Relaxed surfaces of AcIn7Cu8O16 (C2/m)

Miller indices refer to the conventional cell with roughly a = 11.7 Å, b = 13.6 Å, c = 6.1 Å, beta = 108.7°. A slab's termination, or an adsorbate's site, needn't be the most stable one. Unless it was free, the lattice is the bulk crystal's, which may come from another functional.

A (100) slab (2 Ac, 16 Cu, 14 In and 32 O atoms), relaxed in r2SCAN with the first 32 atoms held:
64
Lattice="6.0934 0 0 0 13.5447 0 0 0 25.4755" pbc="T T F"
O 0.379 3.365 10.787
O 0.401 6.772 10.771
O 0.379 10.18 10.787
O 0.285 0 11.074
Cu 2.182 6.772 11.166
In 5.194 5.043 11.319
In 5.194 8.502 11.319
Cu 2.102 3.386 11.392
Cu 2.102 10.158 11.392
In 5.104 1.729 11.465
In 5.104 11.815 11.465
Cu 2.023 0 11.618
O 3.919 6.772 11.71
O 3.804 0 12.013
O 3.825 3.408 11.996
O 3.825 10.137 11.996
O 5.589 4.85 13.463
O 5.589 8.694 13.463
O 5.502 1.672 13.611
O 5.502 11.873 13.611
In 4.204 0 14.173
Cu 1.158 1.672 14.173
In 4.204 3.321 14.173
Cu 1.158 4.753 14.173
Ac 4.204 6.772 14.173
Cu 1.158 8.792 14.173
In 4.204 10.223 14.173
Cu 1.158 11.873 14.173
O 2.907 1.672 14.735
O 2.907 11.873 14.735
O 2.82 4.85 14.884
O 2.82 8.694 14.884
O 1.371 1.997 8.002
O 1.371 11.548 8.002
O 1.279 5.149 8.073
O 1.279 8.396 8.073
Ac 0.194 0 8.522
Cu 3.044 2.082 8.696
In 0.13 3.506 8.684
Cu 3.003 5.132 8.684
In 0.117 6.772 8.66
Cu 3.003 8.412 8.684
In 0.13 10.039 8.684
Cu 3.044 11.463 8.696
O 4.799 5.113 9.126
O 4.799 8.431 9.126
O 4.767 1.902 9.258
O 4.767 11.643 9.258
O 4.57 0 16.383
O 4.552 3.358 16.433
O 4.552 10.187 16.433
O 4.414 6.772 16.743
Cu 0.27 0 16.818
In 3.14 1.686 16.861
Cu 0.238 3.324 16.908
Cu 0.238 10.22 16.908
In 3.14 11.859 16.861
In 3.033 5.04 16.995
In 3.033 8.505 16.995
Cu 0.111 6.772 17.062
O 2.006 0 17.41
O 1.877 6.772 17.43
O 1.971 3.321 17.533
O 1.971 10.224 17.533

A (24-1) slab (4 Ac, 32 Cu, 28 In and 64 O atoms), relaxed in r2SCAN with the first 64 atoms held:
128
Lattice="11.8545 0 0 -0.4416 13.9387 0 0 0 25.5735" pbc="T T F"
O 1.284 7.285 10.697
O 4.612 9.261 10.679
O 1.776 0.39 10.811
O 4.613 2.112 10.836
O 10.44 5.597 10.803
O 7.348 10.844 10.776
O 10.243 12.567 10.838
O 7.583 3.809 11.072
Cu 0.443 8.828 11.13
In 9.428 10.575 11.344
Cu 3.697 10.714 11.283
In 0.563 12.351 11.322
In 3.869 0.123 11.397
Cu 9.796 0.123 11.397
Cu 0.862 1.865 11.415
In 0.654 5.316 11.414
Ac 3.648 7.092 11.397
Cu 9.575 7.092 11.397
In 6.642 8.868 11.381
Cu 6.434 12.319 11.38
In 6.733 1.833 11.473
Cu 3.599 3.469 11.512
In 9.723 3.608 11.451
Cu 6.853 5.355 11.665
O -0.287 10.375 11.723
O 8.908 1.616 11.957
O -0.052 3.34 12.019
O 8.711 8.587 11.992
O 2.683 12.072 11.959
O 5.52 13.793 11.984
O 2.684 4.923 12.116
O 6.012 6.899 12.098
O 9.036 10.831 13.475
O 0.509 12.807 13.457
O 3.687 0.451 13.555
O 6.582 2.175 13.616
O 9.528 3.936 13.589
O 0.51 5.658 13.614
O 6.336 9.143 13.581
O 3.48 7.355 13.851
Cu 8.194 12.374 13.908
In 5.766 0.183 14.123
Cu 0.036 0.322 14.062
In 8.756 1.958 14.101
Cu 2.772 1.926 14.159
Cu 5.693 3.669 14.176
In 11.62 3.669 14.176
Cu 8.614 5.411 14.193
In 5.62 7.154 14.229
In 8.406 8.862 14.192
Cu 5.472 10.638 14.176
Ac 11.399 10.638 14.176
In 2.539 12.414 14.16
In 2.63 5.379 14.251
Cu 11.35 7.015 14.29
Cu 2.75 8.901 14.444
O 7.464 13.921 14.501
O 10.876 1.679 14.738
O 4.804 5.162 14.736
O 1.858 3.401 14.763
O 7.699 6.886 14.797
O 4.608 12.133 14.771
O 10.435 8.469 14.895
O 1.909 10.445 14.877
O 5.317 3.652 8.031
O 11.52 7.311 8.015
O 5.462 10.776 7.993
O 11.624 0.279 8.126
O 2.63 1.965 8.102
O 8.786 5.739 8.052
O 8.294 12.501 8.131
O 2.534 9.094 8.166
Ac 7.651 3.699 8.511
Cu 4.472 5.193 8.45
In 1.65 7.212 8.581
Cu 7.892 7.206 8.624
In 4.596 8.959 8.571
In 1.8 0.16 8.689
In 4.636 1.823 8.735
Cu 1.788 3.481 8.697
In 10.733 5.465 8.703
Cu 10.601 8.781 8.654
Cu 1.624 10.558 8.716
In 7.46 10.648 8.656
Cu 4.537 12.218 8.678
In 10.313 12.404 8.718
Cu 10.876 1.813 8.783
O 3.799 6.85 8.823
Cu 7.302 13.885 8.806
O 6.79 8.58 9.12
O 9.637 10.297 9.12
O 0.666 12.063 9.138
O 0.967 5.059 9.163
O 3.556 13.707 9.174
O 6.787 1.429 9.292
O 10.054 3.37 9.263
O 5.436 0.422 16.311
O 8.702 2.362 16.282
O 11.491 4.022 16.399
O 2.527 5.667 16.435
O 2.226 12.67 16.411
O 5.411 7.433 16.453
O 8.257 9.15 16.454
Cu 4.613 1.979 16.79
In 10.853 1.968 16.838
Cu 7.745 3.844 16.767
O 11.248 10.88 16.75
Cu 1.846 0.31 16.877
In 1.834 3.631 16.885
In 4.735 5.326 16.856
Cu 10.511 5.512 16.896
In 7.588 7.082 16.918
Cu 1.57 7.172 16.857
Cu 4.446 8.949 16.92
Cu 7.155 10.524 16.95
In 4.314 12.264 16.87
In 10.452 8.771 17.002
In 1.543 10.518 16.993
Ac 7.838 0.093 17.063
Cu 10.576 12.537 17.123
O 3.865 3.512 17.448
O 6.754 5.229 17.442
O 0.659 8.636 17.407
O 10.173 0.14 17.542
O 1.005 1.826 17.472
O 6.261 11.991 17.522
O 9.586 6.954 17.581
O 3.528 10.419 17.559
